Relaxed structures: P2/c ScTaO4(110) on Pa-3 MgSe2(110)

3 cells of ScTaO4(110) on 2 of MgSe2(110), with [1-11] along [1-10]; the film is strained by +3.2% and −0.2% in the plane and −1.2% along its normal. The learned potential PET-MAD placed the film on the substrate, for up to three pairs of terminations. DFT then relaxed up to 6 Å on each side of the interface, with the rest of the substrate held and the rest of the film rigid, and the same atoms of each slab alone.

The interface (32 Mg, 120 O, 30 Sc, 64 Se and 30 Ta atoms), relaxed in r2SCAN+rVV10:
276
Lattice="0 9.1091 0 -12.8822 0 0 0 0 50.4" pbc="T T F"
Se -7.424 2.262 6.688
Se -0.983 2.262 6.688
Se -7.16 5.902 7.626
Se -0.719 5.902 7.626
Se -12.087 7.771 7.691
Se -5.646 7.771 7.691
Mg -9.636 2.304 8.032
Mg -3.195 2.304 8.032
Mg -9.578 6.923 8.109
Mg -3.137 6.923 8.109
Se -12.311 2.331 8.513
Se -5.87 2.331 8.513
Se -8.915 0.098 9.099
Se -2.474 0.098 9.099
Mg -6.485 4.597 9.897
Mg -0.044 4.597 9.897
Mg -12.771 9.101 9.942
Mg -6.33 9.101 9.942
Se -8.966 3.616 10.139
Se -2.524 3.616 10.139
Se -10.416 5.49 10.065
Se -3.975 5.49 10.065
Se -10.329 9.108 11.038
Se -3.888 9.108 11.038
Se -7.114 6.844 11.304
Se -0.673 6.844 11.304
Se -7.127 1.307 12.296
Se -0.686 1.307 12.296
Mg -9.662 2.277 12.296
Mg -3.22 2.277 12.296
Se -12.196 3.248 12.296
Se -5.755 3.248 12.296
Mg -9.662 6.832 12.296
Mg -3.22 6.832 12.296
Se -12.196 6.832 13.267
Se -5.755 6.832 13.267
Se -8.976 4.554 13.603
Se -2.534 4.554 13.603
Mg -6.441 0 14.574
Mg 0 0 14.574
Se -10.348 0.97 14.574
Se -3.907 0.97 14.574
Mg -6.441 4.554 14.574
Mg 0 4.554 14.574
Se -8.976 8.139 14.574
Se -2.534 8.139 14.574
Se -10.348 4.554 15.544
Se -3.907 4.554 15.544
Se -7.127 2.277 15.881
Se -0.686 2.277 15.881
Mg -9.662 2.277 16.851
Mg -3.22 2.277 16.851
Se -7.127 5.862 16.851
Se -0.686 5.862 16.851
Mg -9.662 6.832 16.851
Mg -3.22 6.832 16.851
Se -12.196 7.802 16.851
Se -5.755 7.802 16.851
Se -12.196 2.277 17.821
Se -5.755 2.277 17.821
Se -8.976 0 18.158
Se -2.534 0 18.158
Mg -12.879 0.023 19.149
Mg -6.455 0.028 19.141
Se -8.977 3.583 19.125
Se -2.521 3.585 19.073
Mg -12.869 4.543 19.137
Mg -6.433 4.543 19.12
Se -10.343 5.525 19.137
Se -3.898 5.52 19.111
Se -10.349 0.015 20.101
Se -3.914 0.005 20.086
Se -7.1 6.842 20.367
Se -0.646 6.841 20.377
Mg -3.214 2.27 21.321
Mg -9.673 2.313 21.395
Se -5.796 3.256 21.424
Mg -9.582 6.847 21.396
Mg -3.126 6.873 21.377
Se -0.67 1.25 21.532
Se -7.156 1.305 21.501
Se -12.224 3.226 21.498
Se -12.17 6.686 22.333
Se -5.702 6.793 22.284
Se -2.554 4.524 22.505
Se -9.022 4.549 22.755
Se -3.92 0.938 23.545
Se -10.292 0.912 23.643
Mg -6.515 4.724 23.636
Se -8.9 8.103 23.64
Mg -6.353 8.942 23.627
Mg -0.177 4.608 23.707
Se -2.503 8.114 23.7
Mg -12.738 8.841 23.668
Se -3.99 4.598 24.355
Se -10.496 4.982 24.578
O -1.089 5.053 25.46
O -7.055 5.26 25.504
O -12.055 8.329 25.522
O -5.899 8.42 25.531
O -2.624 2.057 26.092
O -10.116 2.449 26.188
Sc -4.142 0.692 26.294
Ta -11.055 0.86 26.329
Sc -8.724 3.813 26.34
Sc -0.102 6.734 26.333
Ta -2.392 3.849 26.389
Ta -6.713 6.923 26.377
O -12.661 1.535 26.821
O -7.451 2.315 26.865
O -8.379 7.367 26.898
O -11.774 5.367 27.019
O -3.266 8.224 26.997
O -4.01 4.375 27.053
O -10.188 0.375 27.921
O -4.997 1.524 28.006
O -1.403 3.732 28.027
O -5.768 6.64 27.959
O -9.299 4.668 28.074
O -0.737 7.59 28.066
Ta -6.912 1.847 28.569
Sc -0.527 1.927 28.653
Ta -11.227 4.873 28.717
Sc -9.093 7.919 28.699
Ta -2.644 7.901 28.718
Sc -4.793 4.919 28.762
O -7.261 9.089 28.805
O -2.333 0.912 28.902
O -11.543 3.012 28.9
O -6.617 3.953 28.89
O -2.966 6.055 28.94
O -10.905 6.985 28.966
O -8.542 2.467 29.585
O -12.229 0.414 29.668
O -3.606 3.426 29.722
O -12.802 5.521 29.725
O -7.887 6.46 29.703
O -4.242 8.546 29.702
Sc -10.399 1.564 29.881
Ta -3.931 1.577 29.884
Ta -8.203 4.601 29.877
Sc -1.774 4.612 29.922
Ta -12.499 7.665 29.887
Sc -6.11 7.679 29.9
O -5.83 1.784 30.426
O -10.096 4.802 30.48
O -1.517 7.86 30.481
O -0.88 2.807 30.57
O -5.2 5.881 30.588
O -9.459 8.895 30.563
O -3.238 1.232 31.616
O -7.532 4.269 31.616
O -11.826 7.305 31.616
O -11.166 2.247 31.715
O -2.577 5.283 31.715
O -6.871 8.32 31.715
Sc -6.629 2.445 32.27
Ta -0.2 2.419 32.29
Sc -10.923 5.481 32.27
Ta -4.494 5.456 32.29
Ta -8.788 8.492 32.29
Sc -2.335 8.518 32.27
O -0.517 0.559 32.474
O -8.484 1.512 32.495
O -4.811 3.596 32.474
O -12.778 4.548 32.495
O -9.105 6.632 32.474
O -4.189 7.584 32.495
O -10.363 0.047 33.297
O -5.447 0.997 33.316
O -1.774 3.084 33.297
O -9.741 4.033 33.316
O -6.069 6.12 33.297
O -1.153 7.07 33.316
Sc -3.627 2.148 33.523
Ta -10.055 2.172 33.504
Sc -7.921 5.184 33.523
Ta -1.467 5.209 33.504
Sc -12.216 8.221 33.523
Ta -5.761 8.245 33.504
O -11.974 2.345 34.077
O -3.386 5.381 34.077
O -7.68 8.418 34.077
O -2.722 0.326 34.177
O -7.016 3.362 34.177
O -11.31 6.399 34.177
O -9.383 1.777 35.238
O -0.795 4.814 35.238
O -5.089 7.85 35.238
O -4.429 2.792 35.336
O -8.723 5.829 35.336
O -0.135 8.865 35.336
Sc -12.774 2.99 35.892
Ta -6.345 2.965 35.912
Ta -10.639 6.001 35.912
Sc -4.186 6.027 35.892
Ta -2.051 9.037 35.912
Sc -8.48 9.063 35.892
O -6.663 1.105 36.096
O -1.747 2.057 36.116
O -10.957 4.141 36.096
O -6.041 5.093 36.116
O -2.369 7.177 36.096
O -10.335 8.129 36.116
O -3.626 0.593 36.918
O -11.592 1.542 36.938
O -7.92 3.629 36.918
O -3.004 4.579 36.938
O -12.214 6.665 36.918
O -7.298 7.615 36.938
Sc -9.773 2.693 37.145
Ta -3.319 2.718 37.126
Sc -1.185 5.729 37.145
Ta -7.613 5.754 37.126
Ta -11.907 8.79 37.126
Sc -5.479 8.766 37.145
O -5.237 2.89 37.699
O -9.531 5.926 37.699
O -0.943 8.963 37.699
O -8.867 0.871 37.799
O -0.279 3.908 37.799
O -4.573 6.944 37.799
O -2.634 2.31 38.84
O -6.928 5.346 38.84
O -11.222 8.383 38.84
O -6.301 0.319 38.96
O -10.595 3.355 38.96
O -2.007 6.392 38.96
Ta -8.201 0.514 39.537
Sc -1.732 0.513 39.501
Sc -6.026 3.549 39.501
Ta -12.495 3.55 39.537
Sc -10.32 6.585 39.501
Ta -3.907 6.587 39.537
O -12.779 1.694 39.735
O -7.889 2.657 39.748
O -4.191 4.73 39.735
O -12.183 5.693 39.748
O -8.485 7.766 39.735
O -3.595 8.73 39.748
O -9.794 1.177 40.507
O -4.862 2.115 40.523
O -1.206 4.214 40.507
O -9.156 5.151 40.523
O -5.5 7.25 40.507
O -0.568 8.188 40.523
Sc -11.603 0.197 40.727
Ta -5.193 0.264 40.749
Sc -3.015 3.233 40.727
Ta -9.487 3.301 40.749
Sc -7.309 6.27 40.727
Ta -0.899 6.337 40.749
O -7.106 0.56 41.374
O -2.005 1.52 41.393
O -11.4 3.596 41.374
O -6.299 4.557 41.393
O -2.812 6.632 41.374
O -10.593 7.593 41.393
O -8.936 2.881 42.469
O -0.348 5.918 42.469
O -4.642 8.954 42.469
O -12.321 0.541 42.563
O -3.733 3.577 42.563
O -8.027 6.613 42.563
Ta -1.065 1.228 42.997
Ta -5.359 4.264 42.997
Ta -9.653 7.3 42.997
Sc -7.79 1.431 43.092
Sc -12.084 4.467 43.092
Sc -3.496 7.503 43.092
O -6.378 2.849 43.741
O -0.492 2.905 43.672
O -10.672 5.886 43.741
O -4.786 5.941 43.672
O -2.083 8.922 43.741
O -9.08 8.978 43.672

The strained slab of P2/c ScTaO4(110) alone (120 O, 30 Sc and 30 Ta atoms), relaxed in r2SCAN+rVV10:
180
Lattice="0 9.1091 0 -12.8822 0 0 0 0 32" pbc="T T F"
O -3.022 2.225 7.038
O -10.024 2.286 6.965
O -7.316 5.261 7.038
O -1.436 5.323 6.965
O -11.61 8.297 7.038
O -5.73 8.359 6.965
Sc -4.317 0.67 7.608
Sc -8.611 3.706 7.608
Sc -0.023 6.742 7.608
Ta -11.038 0.87 7.705
Ta -2.45 3.906 7.705
Ta -6.744 6.942 7.705
O -12.663 1.551 8.154
O -7.473 2.258 8.242
O -4.075 4.587 8.154
O -11.767 5.295 8.242
O -8.369 7.624 8.154
O -3.179 8.331 8.242
O -10.114 0.578 9.313
O -5.005 1.534 9.334
O -1.526 3.615 9.313
O -9.299 4.57 9.334
O -5.82 6.651 9.314
O -0.711 7.606 9.334
Ta -6.918 1.84 9.965
Sc -0.506 1.903 9.984
Ta -11.212 4.876 9.966
Sc -4.801 4.939 9.984
Ta -2.624 7.913 9.965
Sc -9.095 7.976 9.984
O -2.317 0.922 10.204
O -11.548 3.025 10.19
O -6.611 3.958 10.204
O -2.96 6.062 10.19
O -10.905 6.995 10.204
O -7.254 9.098 10.19
O -12.219 0.403 10.978
O -8.521 2.476 10.963
O -3.631 3.439 10.978
O -12.815 5.512 10.963
O -7.925 6.475 10.978
O -4.227 8.549 10.963
Sc -10.383 1.587 11.208
Ta -3.91 1.582 11.171
Ta -8.204 4.619 11.171
Sc -1.795 4.623 11.208
Ta -12.498 7.655 11.171
Sc -6.089 7.659 11.208
O -5.809 1.785 11.751
O -10.104 4.822 11.751
O -1.515 7.858 11.751
O -0.889 2.825 11.868
O -5.183 5.861 11.868
O -9.477 8.898 11.868
O -3.243 1.233 12.91
O -7.537 4.269 12.91
O -11.831 7.306 12.91
O -11.17 2.248 13.008
O -2.582 5.284 13.008
O -6.876 8.321 13.008
Sc -6.633 2.446 13.563
Ta -0.205 2.42 13.584
Sc -10.928 5.482 13.563
Ta -4.499 5.457 13.584
Ta -8.793 8.493 13.584
Sc -2.34 8.519 13.563
O -0.522 0.56 13.768
O -8.488 1.512 13.788
O -4.816 3.597 13.768
O -12.782 4.549 13.788
O -9.11 6.633 13.768
O -4.194 7.585 13.788
O -10.367 0.048 14.59
O -5.452 0.998 14.61
O -1.779 3.085 14.59
O -9.746 4.034 14.61
O -6.073 6.121 14.59
O -1.157 7.071 14.61
Sc -3.632 2.149 14.817
Ta -10.06 2.173 14.797
Sc -7.926 5.185 14.817
Ta -1.472 5.21 14.797
Sc -12.22 8.222 14.817
Ta -5.766 8.246 14.797
O -11.979 2.346 15.37
O -3.39 5.382 15.37
O -7.684 8.418 15.37
O -2.727 0.327 15.47
O -7.021 3.363 15.47
O -11.315 6.4 15.47
O -9.388 1.778 16.531
O -0.8 4.814 16.531
O -5.094 7.851 16.531
O -4.434 2.793 16.63
O -8.727 5.829 16.63
O -0.139 8.866 16.63
Sc -12.779 2.991 17.185
Ta -6.35 2.965 17.205
Ta -10.644 6.002 17.205
Sc -4.191 6.027 17.185
Ta -2.056 9.038 17.205
Sc -8.485 9.064 17.185
O -6.668 1.105 17.39
O -1.752 2.058 17.41
O -10.962 4.142 17.39
O -6.046 5.094 17.41
O -2.373 7.178 17.39
O -10.34 8.13 17.41
O -3.631 0.594 18.212
O -11.597 1.543 18.232
O -7.925 3.63 18.212
O -3.009 4.58 18.232
O -12.219 6.666 18.212
O -7.303 7.616 18.232
Sc -9.778 2.694 18.438
Ta -3.323 2.719 18.419
Sc -1.19 5.73 18.438
Ta -7.617 5.755 18.419
Ta -11.912 8.791 18.419
Sc -5.484 8.767 18.438
O -5.242 2.891 18.992
O -9.536 5.927 18.992
O -0.948 8.963 18.992
O -8.872 0.872 19.092
O -0.284 3.909 19.092
O -4.578 6.945 19.092
O -2.639 2.311 20.133
O -6.933 5.347 20.133
O -11.227 8.384 20.133
O -6.306 0.32 20.253
O -10.6 3.356 20.253
O -2.012 6.393 20.253
Ta -8.206 0.515 20.831
Sc -1.737 0.513 20.794
Sc -6.031 3.55 20.794
Ta -12.5 3.551 20.831
Sc -10.325 6.586 20.794
Ta -3.912 6.588 20.831
O -12.784 1.694 21.028
O -7.894 2.658 21.041
O -4.196 4.731 21.028
O -12.188 5.694 21.041
O -8.49 7.767 21.028
O -3.6 8.73 21.041
O -9.799 1.178 21.801
O -4.867 2.116 21.817
O -1.211 4.215 21.801
O -9.161 5.152 21.817
O -5.505 7.251 21.801
O -0.573 8.189 21.817
Sc -11.607 0.198 22.02
Ta -5.198 0.265 22.042
Sc -3.019 3.234 22.02
Ta -9.492 3.302 22.042
Sc -7.313 6.271 22.02
Ta -0.904 6.338 22.042
O -7.11 0.561 22.668
O -2.009 1.521 22.686
O -11.405 3.597 22.668
O -6.303 4.558 22.686
O -2.816 6.633 22.668
O -10.598 7.594 22.686
O -8.941 2.882 23.763
O -0.352 5.919 23.763
O -4.646 8.955 23.763
O -12.326 0.542 23.857
O -3.738 3.578 23.857
O -8.032 6.614 23.857
Ta -1.069 1.228 24.291
Ta -5.364 4.265 24.291
Ta -9.658 7.301 24.291
Sc -7.795 1.431 24.385
Sc -12.089 4.468 24.385
Sc -3.501 7.504 24.385
O -6.382 2.85 25.035
O -0.497 2.906 24.966
O -10.676 5.886 25.035
O -4.791 5.942 24.966
O -2.088 8.923 25.035
O -9.085 8.979 24.966
